Relaxed structures: P-43m Cu3VS4(110) on Fd-3m Bi2Sn2O7(110)

2 cells of Cu3VS4(110) on 1 of Bi2Sn2O7(110), with [1-10] along [1-10]; the film is strained by −0.7% and −0.7% in the plane and +0.6% along its normal. The learned potential PET-MAD placed the film on the substrate, for up to three pairs of terminations. DFT then relaxed up to 6 Å on each side of the interface, with the rest of the substrate held and the rest of the film rigid, and the same atoms of each slab alone.

The interface (20 Bi, 36 Cu, 70 O, 48 S, 20 Sn and 12 V atoms), relaxed in r2SCAN+rVV10:
206
Lattice="7.5026 0 0 0 10.6103 0 0 0 57.6" pbc="T T F"
O 1.162 7.92 6.844
O 5.667 8.4 6.914
Bi 3.982 9.717 7.231
Sn 7.355 9.354 7.397
O 1.327 0.117 7.594
O 5.915 0.245 7.658
Bi 1.624 6.994 8.668
O 3.705 0.93 8.789
O 3.426 8.52 8.903
O 4.085 4.672 9.12
Sn 1.729 1.243 9.198
O 7.471 2.264 9.218
O 0.13 8.498 9.23
Sn 5.66 1.369 9.309
O 7.377 5.555 9.264
Bi 5.396 6.329 9.344
O 2.171 2.694 10.595
O 5.955 10.568 10.704
O 5.252 2.572 10.842
O 1.603 10.588 10.767
Bi 0.252 4.082 10.934
Sn 3.759 3.959 11.003
Bi 3.635 9.12 11.135
Sn 7.491 9.263 11.114
O 2.199 5.226 11.448
O 5.225 5.378 11.383
O 5.96 7.955 11.423
O 1.601 8.015 11.456
O 3.751 0 12.942
Bi 1.876 1.326 12.942
Bi 5.627 1.326 12.942
O 0 2.653 12.942
O 3.751 3.116 12.942
O 0 5.769 12.942
Sn 1.876 6.631 12.942
Sn 5.627 6.631 12.942
O 3.751 7.494 12.942
O 0 10.147 12.942
O 2.203 5.305 14.49
O 5.299 5.305 14.49
O 1.548 7.958 14.49
O 5.955 7.958 14.49
Bi 0 3.979 14.818
Sn 3.751 3.979 14.818
Sn 0 9.284 14.818
Bi 3.751 9.284 14.818
O 1.548 0 15.146
O 5.955 0 15.146
O 2.203 2.653 15.146
O 5.299 2.653 15.146
O 3.751 0.463 16.694
Sn 1.876 1.326 16.694
Sn 5.627 1.326 16.694
O 0 2.189 16.694
O 3.751 4.842 16.694
O 0 5.305 16.694
Bi 1.876 6.631 16.694
Bi 5.627 6.631 16.694
O 3.751 7.958 16.694
O 0 8.421 16.694
O 1.548 0 18.242
O 5.955 0 18.242
O 2.203 2.653 18.242
O 5.299 2.653 18.242
Bi 0 3.979 18.569
Sn 3.751 3.979 18.569
Sn 0 9.284 18.569
Bi 3.751 9.284 18.569
O 2.203 5.305 18.897
O 5.299 5.305 18.897
O 1.548 7.958 18.897
O 5.955 7.958 18.897
Bi 1.697 1.165 20.36
O 0.01 5.776 20.381
Sn 1.861 6.608 20.444
Sn 5.67 6.602 20.425
O 0.159 10.133 20.43
Bi 5.439 1.602 20.488
O 7.419 2.617 20.451
O 3.834 3.235 20.522
O 3.766 7.455 20.464
O 3.642 10.539 20.465
O 5.991 8.034 21.885
O 2.171 5.233 21.952
O 5.263 5.417 22.031
O 1.581 7.967 21.96
Bi 3.879 9.091 22.17
Sn 0.043 9.307 22.288
Sn 3.77 4.081 22.491
Bi 0.266 3.992 22.593
O 5.906 10.561 22.581
O 1.526 0.101 22.653
O 5.198 2.618 22.66
O 2.189 2.876 23.103
Sn 5.623 1.267 24.073
O 0.26 8.53 24.15
O 7.429 2.163 24.232
O 7.493 5.457 24.196
Bi 5.53 6.432 24.155
Sn 1.772 1.252 24.272
O 3.997 4.953 24.323
Bi 1.777 6.908 24.368
O 3.622 8.381 24.408
O 3.715 0.885 24.671
O 5.959 10.5 25.474
O 1.327 0.169 25.949
Sn 7.469 9.178 26.053
O 5.81 7.994 26.219
Bi 4.187 9.408 26.179
O 1.444 7.792 26.381
Cu 0.993 0.847 27.788
Cu 0.96 6.711 27.881
S 7.011 5.062 28.026
S 6.644 10.119 28.285
S 1.388 2.046 29.606
Cu 7.167 3.572 29.748
V 7.001 0.927 29.931
S 5.32 2.249 29.942
V 7.014 6.214 29.888
S 1.29 7.567 29.919
S 5.206 7.415 29.973
Cu 6.926 8.861 30.14
Cu 1.51 0.968 31.683
S 7.112 4.885 31.656
Cu 1.423 6.247 31.781
Cu 5.23 6.168 31.847
S 7.091 10.365 31.801
Cu 5.225 1.05 31.855
S 3.302 4.97 31.892
S 3.372 10.307 31.88
S 1.49 2.205 33.642
V 3.307 0.962 33.688
S 5.091 2.268 33.739
Cu 3.263 3.608 33.7
V 3.302 6.255 33.683
S 1.503 7.529 33.674
S 5.117 7.511 33.69
Cu 3.319 8.913 33.681
S 3.295 4.993 35.491
S 3.295 10.299 35.491
Cu 1.42 0.966 35.586
Cu 5.171 0.968 35.585
Cu 1.42 6.271 35.586
Cu 5.171 6.273 35.585
S 7.045 4.993 35.683
S 7.045 10.298 35.683
V 7.045 0.956 37.487
S 1.347 2.227 37.486
S 5.238 2.226 37.487
Cu 7.039 3.608 37.488
V 7.045 6.261 37.487
S 1.347 7.532 37.486
S 5.238 7.531 37.487
Cu 7.039 8.913 37.488
S 7.046 4.993 39.292
S 7.046 10.299 39.292
Cu 1.42 0.968 39.386
Cu 5.171 0.966 39.387
Cu 1.42 6.273 39.386
Cu 5.171 6.271 39.387
S 3.294 4.993 39.484
S 3.294 10.298 39.484
V 3.294 0.956 41.288
S 1.487 2.226 41.288
S 5.098 2.227 41.287
Cu 3.287 3.608 41.289
V 3.294 6.261 41.288
S 1.487 7.531 41.288
S 5.098 7.532 41.287
Cu 3.287 8.913 41.289
S 3.295 4.993 43.093
S 3.295 10.299 43.093
Cu 1.42 0.966 43.188
Cu 5.171 0.968 43.187
Cu 1.42 6.271 43.188
Cu 5.171 6.273 43.187
S 7.045 4.993 43.285
S 7.045 10.298 43.285
V 7.045 0.956 45.089
S 1.347 2.227 45.088
S 5.238 2.226 45.089
Cu 7.039 3.608 45.09
V 7.045 6.261 45.089
S 1.347 7.532 45.088
S 5.238 7.531 45.089
Cu 7.039 8.913 45.09
S 7.045 4.995 46.891
S 7.045 10.3 46.891
Cu 5.147 0.945 46.976
Cu 1.405 1.011 47.013
Cu 5.147 6.25 46.976
Cu 1.405 6.316 47.013
S 3.259 4.997 47.116
S 3.259 10.302 47.116
S 5.154 2.26 48.834
S 5.154 7.565 48.834
V 3.273 0.965 48.921
S 1.522 2.204 48.947
Cu 3.314 3.615 48.927
V 3.273 6.27 48.921
S 1.522 7.509 48.947
Cu 3.314 8.921 48.927
Cu 5.274 0.718 50.366
Cu 5.274 6.024 50.366
S 3.396 4.996 50.735
S 3.396 10.301 50.735

The strained slab of P-43m Cu3VS4(110) alone (36 Cu, 48 S and 12 V atoms), relaxed in r2SCAN+rVV10:
96
Lattice="7.5026 0 0 0 10.6103 0 0 0 35.84" pbc="T T F"
S 7.175 5.008 6.588
S 7.175 10.314 6.588
Cu 1.496 0.835 6.867
Cu 1.496 6.14 6.867
V 7.06 0.979 8.403
S 5.302 2.226 8.36
Cu 7.088 3.632 8.396
V 7.06 6.284 8.403
S 5.302 7.531 8.36
Cu 7.088 8.937 8.396
S 1.426 2.271 8.494
S 1.426 7.576 8.494
S 7.036 5.01 10.212
S 7.036 10.315 10.212
Cu 5.182 1.032 10.287
Cu 5.182 6.338 10.287
Cu 1.41 0.962 10.355
S 3.316 5.02 10.418
Cu 1.41 6.267 10.355
S 3.316 10.325 10.418
V 3.321 0.982 12.221
S 1.512 2.25 12.23
S 5.122 2.253 12.218
Cu 3.318 3.635 12.22
V 3.321 6.288 12.221
S 1.512 7.555 12.23
S 5.122 7.558 12.218
Cu 3.318 8.94 12.22
S 3.321 5.017 14.025
S 3.321 10.322 14.025
Cu 1.446 0.99 14.121
Cu 5.197 0.992 14.119
Cu 1.446 6.295 14.121
Cu 5.197 6.297 14.119
S 7.071 5.017 14.217
S 7.071 10.322 14.217
V 7.071 0.979 16.021
S 5.264 2.249 16.021
S 1.372 2.251 16.02
Cu 7.064 3.631 16.022
V 7.071 6.285 16.021
S 1.372 7.556 16.02
S 5.264 7.555 16.021
Cu 7.064 8.936 16.022
S 7.072 5.017 17.826
S 7.072 10.322 17.826
Cu 1.446 0.992 17.92
Cu 5.197 0.99 17.922
Cu 1.446 6.297 17.92
Cu 5.197 6.295 17.922
S 3.32 5.017 18.018
S 3.32 10.322 18.018
V 3.32 0.979 19.823
S 1.513 2.249 19.823
S 5.124 2.251 19.821
Cu 3.313 3.631 19.823
V 3.32 6.285 19.823
S 1.513 7.555 19.823
S 5.124 7.556 19.821
Cu 3.313 8.936 19.823
S 3.321 5.017 21.627
S 3.321 10.322 21.627
Cu 1.446 0.99 21.723
Cu 5.197 0.992 21.721
Cu 1.446 6.295 21.723
Cu 5.197 6.297 21.721
S 7.071 5.017 21.82
S 7.071 10.322 21.82
V 7.071 0.979 23.624
S 5.264 2.249 23.624
S 1.372 2.251 23.622
Cu 7.064 3.631 23.624
V 7.071 6.285 23.624
S 1.372 7.556 23.622
S 5.264 7.555 23.624
Cu 7.064 8.936 23.624
S 7.07 5.018 25.425
S 7.07 10.323 25.425
Cu 1.431 1.035 25.547
Cu 5.173 0.969 25.51
Cu 1.431 6.34 25.547
Cu 5.173 6.274 25.51
S 3.284 5.021 25.65
S 3.284 10.326 25.65
S 5.18 2.284 27.368
S 5.18 7.589 27.368
V 3.299 0.989 27.455
S 1.548 2.228 27.481
Cu 3.34 3.639 27.461
V 3.299 6.294 27.455
S 1.548 7.533 27.481
Cu 3.34 8.944 27.461
Cu 5.3 0.742 28.9
Cu 5.3 6.047 28.9
S 3.421 5.02 29.27
S 3.421 10.325 29.27
